Relaxed structures from a DFT study of the aqueous cleavage of the Si-N bond of Si(NH2)3-NHSiH3 (a cluster model of silicon nitride) by HF with HCl; 3 further explicit waters, its parts already together

They can include metastable forms and fragments. Learned potentials proposed many of the starting structures.

The reactants' complex (1 Cl, 1 F, 18 H, 4 N, 3 O and 2 Si atoms, singlet), relaxed in B3LYP-D4 in a continuum of water:
29
pbc="F F F"
N -2.01 0.155 -2.096
Si -0.749 0.088 -1.005
N -1.274 1.095 0.412
N -0.548 -1.489 -0.129
N 0.755 0.49 -1.621
Si 1.206 1.632 -2.859
F 1.303 -1.311 1.745
Cl -3.219 -1.11 1.605
O 0.881 1.244 2.154
O 2.998 -0.798 -0.216
O -0.694 -1.766 3.528
H -1.915 -0.17 -3.056
H -2.985 0.238 -1.811
H -1.599 2.03 0.137
H -0.492 1.228 1.115
H -0.338 -2.269 -0.765
H -1.43 -1.722 0.378
H 1.565 0.034 -1.157
H 0.045 2.51 -3.131
H 1.603 0.946 -4.114
H 2.357 2.436 -2.381
H 0.223 -1.466 0.612
H -2.058 0.62 0.922
H 1.114 0.279 2.096
H 0.612 1.388 3.074
H 3.624 -0.119 0.078
H 2.453 -1.008 0.584
H -1.486 -1.56 2.99
H 0.06 -1.627 2.911

The products' complex (1 Cl, 1 F, 18 H, 4 N, 3 O and 2 Si atoms, singlet), relaxed in B3LYP-D4 in a continuum of water:
29
pbc="F F F"
N -0.16 1.081 -1.858
Si 0.964 -0.176 -1.635
N 2.228 1.047 -0.825
N -0.18 -1.421 -2.604
N -1.309 -0.73 2.164
Si -2.122 -1.75 1.012
F 2.106 -0.482 -2.785
Cl 2.115 -0.681 2.424
O 0.995 -1.25 -0.386
O -1.531 1.978 1.51
O 1.231 2.245 1.632
H -0.281 -0.757 2.176
H -0.046 2.011 -1.467
H 2.527 1.767 -1.492
H 1.855 1.546 0.008
H -0.356 -1.131 -3.571
H 0.247 -2.352 -2.651
H 1.489 1.391 2.048
H -2.169 -1.088 -0.314
H -1.502 -3.089 0.834
H -3.511 -1.926 1.502
H -1.634 -0.834 3.127
H 1.419 -1.027 0.479
H 3.082 0.569 -0.522
H 0.246 2.213 1.599
H -1.531 1.012 1.765
H -1.986 2.43 2.237
H -1.095 -1.546 -2.159
H -1.09 0.948 -2.245

An intermediate (1 Cl, 1 F, 18 H, 4 N, 3 O and 2 Si atoms, singlet), relaxed in B3LYP-D4 in a continuum of water:
29
pbc="F F F"
N 1.163 -1.538 -1.003
Si 0.568 0.147 -0.158
N -0.276 -0.989 1.193
N -0.01 1.72 0.856
N 1.457 1.127 -1.349
Si 3.067 1.701 -1.227
F 1.958 0.073 0.847
Cl -2.338 0.849 3.017
O -0.94 0.087 -1.007
O -2.552 -2.775 0.264
O -3.389 -0.135 0.179
H 1.022 -1.473 -2.015
H 2.166 -1.686 -0.858
H 0.429 -1.499 1.732
H -0.922 -1.69 0.798
H 0.777 2.153 1.349
H -0.756 1.57 1.56
H -2.536 0.023 -0.297
H 4.093 0.622 -1.146
H 3.299 2.582 -0.048
H 3.366 2.502 -2.446
H 0.976 1.385 -2.209
H -0.988 0.632 -1.803
H -0.846 -0.471 1.885
H -3.203 0.192 1.088
H -2.995 -1.892 0.27
H -2.919 -3.243 1.029
H -0.364 2.425 0.204
H 0.694 -2.398 -0.702

An intermediate (1 Cl, 1 F, 18 H, 4 N, 3 O and 2 Si atoms, singlet), relaxed in B3LYP-D4 in a continuum of water:
29
pbc="F F F"
N 0.039 -0.347 1.284
Si 0.3 -0.008 -0.534
N -1.164 -1.243 -0.892
N -0.573 1.227 -1.304
N 1.532 -1.005 -1.186
Si 1.57 -2.595 -1.876
F -1.6 1.604 2.06
Cl 3.194 0.097 2.155
O 1.55 1.29 0.005
O 0.253 3.163 1.212
O -3.224 0.206 0.544
H 0.942 -0.316 1.794
H -0.385 -1.255 1.502
H -1.379 -1.339 -1.891
H -2.02 -0.854 -0.439
H -0.591 0.396 1.703
H -1.474 1.1 -1.751
H 0.736 3.517 1.974
H 2.99 -2.975 -2.05
H 0.881 -2.663 -3.192
H 0.892 -3.572 -0.984
H 2.45 -0.559 -1.202
H -0.223 2.174 -1.409
H -1.054 -2.194 -0.522
H 2.243 0.954 0.661
H -0.511 2.63 1.595
H 1.106 2.095 0.465
H -3.803 -0.306 1.127
H -2.679 0.777 1.152

An intermediate (1 Cl, 1 F, 18 H, 4 N, 3 O and 2 Si atoms, singlet), relaxed in B3LYP-D4 in a continuum of water:
29
pbc="F F F"
N -1.414 -1.324 -0.233
Si -0.132 0.011 0.476
N 1.238 1.267 1.061
N -0.061 0.677 -1.167
N -1.276 0.631 1.605
Si -2.922 0.255 2.007
F -2.075 2.021 -1.734
Cl 0.195 -2.177 -2.941
O 0.93 -1.211 0.909
O 2.779 -1.63 -1.212
O 3.435 1.026 -0.871
H -1.703 -2.048 0.433
H -0.972 -1.821 -1.033
H 1.531 1.097 2.029
H 0.935 2.246 1.015
H -2.274 -0.916 -0.617
H -0.025 -0.047 -1.9
H 0.724 1.305 -1.353
H -3.069 -1.133 2.518
H -3.815 0.375 0.825
H -3.351 1.211 3.054
H -0.921 1.384 2.194
H -1.231 1.453 -1.482
H 2.089 1.199 0.468
H 3.235 0.093 -1.131
H 2.06 -1.812 -1.862
H 0.601 -2.121 0.954
H 3.2 1.558 -1.645
H 2.287 -1.568 -0.367

An intermediate (1 Cl, 1 F, 18 H, 4 N, 3 O and 2 Si atoms, singlet), relaxed in B3LYP-D4 in a continuum of water:
29
pbc="F F F"
N 1.687 -0.172 1.385
Si 0.72 -0.799 -0.168
N -0.2 -1.268 -1.813
N 1.055 0.848 -0.952
N -0.719 -1.061 0.731
Si -1.295 -0.921 2.367
F -1.018 2.351 -0.341
Cl 1.673 0.14 -4.012
O 1.933 -1.899 -0.406
O -2.413 0.625 -1.708
O 0.197 2.256 1.974
H 1.262 0.692 1.78
H 1.732 -0.867 2.137
H -1.054 -0.684 -1.926
H -0.498 -2.249 -1.841
H 1.227 0.77 -1.98
H 0.225 1.501 -0.797
H -0.434 2.288 2.707
H -0.159 -0.914 3.315
H -2.164 -2.09 2.65
H -2.101 0.307 2.581
H -1.493 -1.38 0.144
H 1.891 -2.495 -1.168
H 0.382 -1.094 -2.656
H -0.353 2.344 1.147
H -2.669 1.045 -2.542
H -1.944 1.338 -1.19
H 1.871 1.34 -0.575
H 2.662 0.048 1.158

An intermediate (1 Cl, 1 F, 18 H, 4 N, 3 O and 2 Si atoms, singlet), relaxed in B3LYP-D4 in a continuum of water:
29
pbc="F F F"
N -1.158 1.559 -0.864
Si 0.081 1.116 0.538
N 1.352 0.535 1.897
N -1.224 -0.079 1.32
N 0.671 -0.364 -0.547
Si 2.069 -0.149 -1.645
F 1.271 2.097 -0.161
Cl 0.712 -2.695 1.76
O -0.515 2.35 1.564
O -1.73 -3.147 -0.413
O -1.519 -0.946 -1.892
H -2.001 2.007 -0.493
H -0.744 2.228 -1.52
H 2.304 0.841 1.668
H 1.127 0.957 2.804
H -1.985 -0.34 0.682
H -0.813 -0.976 1.638
H -1.364 -1.138 -2.828
H 1.72 0.867 -2.656
H 2.288 -1.459 -2.302
H 3.268 0.223 -0.868
H 0.84 -1.197 0.049
H -1.667 0.356 2.135
H 1.395 -0.488 2.045
H -0.183 -0.68 -1.166
H -1.654 -2.329 -0.994
H -0.997 -3.067 0.227
H -0.09 3.209 1.437
H -1.453 0.709 -1.419

An intermediate (1 Cl, 1 F, 18 H, 4 N, 3 O and 2 Si atoms, singlet), relaxed in B3LYP-D4 in a continuum of water:
29
pbc="F F F"
N 1.118 -0.556 -1.653
Si -0.059 -0.739 -0.304
N -1.385 -0.964 1.132
N -0.245 -2.699 -0.518
N -0.146 1.207 -0.01
Si -1.22 2.187 -1.072
F -1.402 -0.573 -1.353
Cl -1.644 1.863 2.791
O 1.14 -0.941 0.923
O 0.972 0.147 3.474
O 2.519 1.794 -1.436
H 1.882 -1.233 -1.642
H 0.695 -0.609 -2.58
H -2.282 -1.298 0.768
H -1.076 -1.644 1.834
H -0.003 -3.219 0.332
H 0.378 -3.047 -1.253
H 0.817 1.557 -0.116
H -2.623 1.844 -0.78
H -0.969 3.608 -0.732
H -0.851 1.943 -2.478
H -0.408 1.436 0.969
H 2.043 -0.748 0.635
H -1.594 -0.1 1.666
H 2.26 2.377 -2.166
H 0.181 0.721 3.382
H 1.065 -0.257 2.581
H -1.192 -2.986 -0.787
H 2.03 0.928 -1.606

An intermediate (1 Cl, 1 F, 18 H, 4 N, 3 O and 2 Si atoms, singlet), relaxed in B3LYP-D4 in a continuum of water:
29
pbc="F F F"
N 1.083 -0.92 1.917
Si 0.131 -0.324 0.301
N -1.552 -0.729 1.25
N 1.826 -0.214 -0.658
N -0.888 -0.035 -1.369
Si -1.492 -1.442 -2.32
F 0.134 -1.99 -0.144
Cl 1.149 1.265 -3.496
O 0.111 1.243 0.723
O 0.842 3.179 -0.881
O 0.124 1.695 3.254
H 2.103 -0.926 1.81
H 0.884 -0.278 2.696
H -2.345 -0.2 0.875
H -1.492 -0.45 2.235
H 1.735 0.214 -1.599
H 2.482 0.388 -0.151
H -0.798 1.7 3.549
H -2.303 -0.891 -3.431
H -2.346 -2.268 -1.445
H -0.334 -2.177 -2.857
H -0.295 0.528 -2.017
H 2.283 -1.12 -0.794
H -1.821 -1.718 1.236
H 0.968 2.73 -1.74
H 0.56 2.43 -0.261
H -1.656 0.608 -1.141
H 0.08 1.569 2.239
H 0.828 -1.866 2.218

An intermediate (1 Cl, 1 F, 18 H, 4 N, 3 O and 2 Si atoms, singlet), relaxed in B3LYP-D4 in a continuum of water:
29
pbc="F F F"
N -0.437 -0.097 1.202
Si 0.194 -1.084 -0.247
N 1.768 -1.752 -0.029
N 1.025 0.609 -0.861
N -0.839 -1.099 -1.62
Si -2.117 -2.227 -1.942
F -0.561 -2.464 0.408
Cl 1.887 2.101 1.988
O -2.28 1.801 0.173
O -0.29 3.684 0.326
O 2.762 -0.949 2.588
H -0.801 -0.701 1.945
H 0.274 0.528 1.63
H 1.834 -2.763 0.072
H 2.565 -1.398 -0.555
H 0.334 1.33 -1.097
H 1.59 0.467 -1.706
H -0.721 -0.381 -2.333
H -2.721 -1.825 -3.238
H -1.64 -3.627 -2.067
H -3.181 -2.201 -0.906
H 2.425 -1.283 1.724
H 2.584 0.012 2.533
H 0.423 3.234 0.835
H -2.998 2.084 0.759
H 0.113 3.895 -0.531
H -1.618 2.536 0.202
H 1.642 1.037 -0.152
H -1.218 0.535 0.902

An intermediate (1 Cl, 1 F, 18 H, 4 N, 3 O and 2 Si atoms, singlet), relaxed in B3LYP-D4 in a continuum of water:
29
pbc="F F F"
N 0.402 -0.46 -2.425
Si 0.483 0.379 -0.658
N -0.307 -1.025 0.16
N 0.393 1.502 0.955
N 2.155 -0.133 -0.329
Si 2.822 -1.233 0.802
F 0.983 1.781 -1.491
Cl -2.559 0.332 -3.595
O -1.314 1.083 -0.974
O -3.02 0.843 1.026
O -1.34 -0.584 2.638
H 0.564 -1.468 -2.353
H -0.492 -0.336 -2.934
H 0.234 -1.889 0.1
H -1.223 -1.255 -0.225
H 0.664 0.976 1.79
H -0.522 1.915 1.159
H -1.995 0.975 -0.239
H 2.486 -0.912 2.221
H 4.302 -1.22 0.672
H 2.346 -2.629 0.586
H 2.853 0.468 -0.766
H -1.777 0.869 -1.839
H -0.873 -0.826 1.771
H -1.708 -1.414 2.975
H -2.508 0.36 1.725
H -3.236 1.707 1.41
H 1.052 2.28 0.87
H 1.136 -0.086 -3.033
